Relaxed structures: Fr2NiF6

Biaxial strain was applied to Fr2NiF6 in the (001) plane. Positive strain is tensile. Indices refer to the conventional cell of the ordered crystal (Fm-3m). The atoms and the rest of the lattice relaxed, so that the only stress is the imposed one.

Fr2NiF6 (Fm-3m), relaxed in r2SCAN (VASP):
{"group": "Fm-3m", "cell": {"a": 9.067}, "sites": [["F", "24e", 0, 0, 0.1973], ["Fr", "8c", 0.25, 0.25, 0.25], ["Ni", "4a", 0, 0, 0]]}

Fr2NiF6 (Fm-3m), -0.75% biaxial strain in the (001) plane, relaxed in HSE06 (VASP):
{"group": "I4/mmm", "cell": {"a": 6.453, "c": 9.263}, "sites": [["F", "4e", 0, 0, 0.192], ["F", "8h", 0.1949, 0.1949, 0], ["Fr", "4d", 0, 0.5, 0.25], ["Ni", "2a", 0, 0, 0]]}

Fr2NiF6 (Fm-3m), -0.75% biaxial strain in the (001) plane, relaxed in PBEsol (VASP):
{"group": "I4/mmm", "cell": {"a": 6.32, "c": 9.058}, "sites": [["F", "4e", 0, 0, 0.1979], ["F", "8h", 0.2005, 0.2005, 0], ["Fr", "4d", 0, 0.5, 0.25], ["Ni", "2a", 0, 0, 0]]}

Fr2NiF6 (Fm-3m), -0.75% biaxial strain in the (001) plane, relaxed in r2SCAN (VASP):
{"group": "I4/mmm", "cell": {"a": 6.365, "c": 9.136}, "sites": [["F", "4e", 0, 0, 0.1959], ["F", "8h", 0.1987, 0.1987, 0], ["Fr", "4d", 0, 0.5, 0.25], ["Ni", "2a", 0, 0, 0]]}

Fr2NiF6 (Fm-3m), +0.75% biaxial strain in the (001) plane, relaxed in HSE06 (VASP):
{"group": "I4/mmm", "cell": {"a": 6.55, "c": 9.13}, "sites": [["F", "4e", 0, 0, 0.1948], ["F", "8h", 0.1921, 0.1921, 0], ["Fr", "4d", 0, 0.5, 0.25], ["Ni", "2a", 0, 0, 0]]}

Fr2NiF6 (Fm-3m), +0.75% biaxial strain in the (001) plane, relaxed in PBEsol (VASP):
{"group": "I4/mmm", "cell": {"a": 6.415, "c": 8.935}, "sites": [["F", "4e", 0, 0, 0.2006], ["F", "8h", 0.1976, 0.1976, 0], ["Fr", "4d", 0, 0.5, 0.25], ["Ni", "2a", 0, 0, 0]]}

Fr2NiF6 (Fm-3m), +0.75% biaxial strain in the (001) plane, relaxed in r2SCAN (VASP):
{"group": "I4/mmm", "cell": {"a": 6.462, "c": 9.002}, "sites": [["F", "4e", 0, 0, 0.1988], ["F", "8h", 0.1958, 0.1958, 0], ["Fr", "4d", 0, 0.5, 0.25], ["Ni", "2a", 0, 0, 0]]}

Fr2NiF6 (Fm-3m), +1.5% biaxial strain in the (001) plane, relaxed in HSE06 (VASP):
{"group": "I4/mmm", "cell": {"a": 6.599, "c": 9.062}, "sites": [["F", "4e", 0, 0, 0.1962], ["F", "8h", 0.1907, 0.1907, 0], ["Fr", "4d", 0, 0.5, 0.25], ["Ni", "2a", 0, 0, 0]]}

Fr2NiF6 (Fm-3m), +1.5% biaxial strain in the (001) plane, relaxed in PBEsol (VASP):
{"group": "I4/mmm", "cell": {"a": 6.463, "c": 8.871}, "sites": [["F", "4e", 0, 0, 0.202], ["F", "8h", 0.1962, 0.1962, 0], ["Fr", "4d", 0, 0.5, 0.25], ["Ni", "2a", 0, 0, 0]]}

Fr2NiF6 (Fm-3m), +1.5% biaxial strain in the (001) plane, relaxed in r2SCAN (VASP):
{"group": "I4/mmm", "cell": {"a": 6.51, "c": 8.926}, "sites": [["F", "4e", 0, 0, 0.2004], ["F", "8h", 0.1944, 0.1944, 0], ["Fr", "4d", 0, 0.5, 0.25], ["Ni", "2a", 0, 0, 0]]}

Fr2NiF6 (Fm-3m), +1.5% biaxial strain in the (001) plane, other dimensions held, relaxed in HSE06 (VASP):
{"group": "I4/mmm", "cell": {"a": 6.599, "c": 9.194}, "sites": [["F", "4e", 0, 0, 0.1935], ["F", "8h", 0.1907, 0.1907, 0], ["Fr", "4d", 0, 0.5, 0.25], ["Ni", "2a", 0, 0, 0]]}

Fr2NiF6 (Fm-3m), +1.5% biaxial strain in the (001) plane, other dimensions held, relaxed in PBEsol (VASP):
{"group": "I4/mmm", "cell": {"a": 6.463, "c": 9.005}, "sites": [["F", "4e", 0, 0, 0.199], ["F", "8h", 0.1963, 0.1963, 0], ["Fr", "4d", 0, 0.5, 0.25], ["Ni", "2a", 0, 0, 0]]}

Fr2NiF6 (Fm-3m), +1.5% biaxial strain in the (001) plane, other dimensions held, relaxed in r2SCAN (VASP):
{"group": "I4/mmm", "cell": {"a": 6.51, "c": 9.07}, "sites": [["F", "4e", 0, 0, 0.1973], ["F", "8h", 0.1945, 0.1945, 0], ["Fr", "4d", 0, 0.5, 0.25], ["Ni", "2a", 0, 0, 0]]}
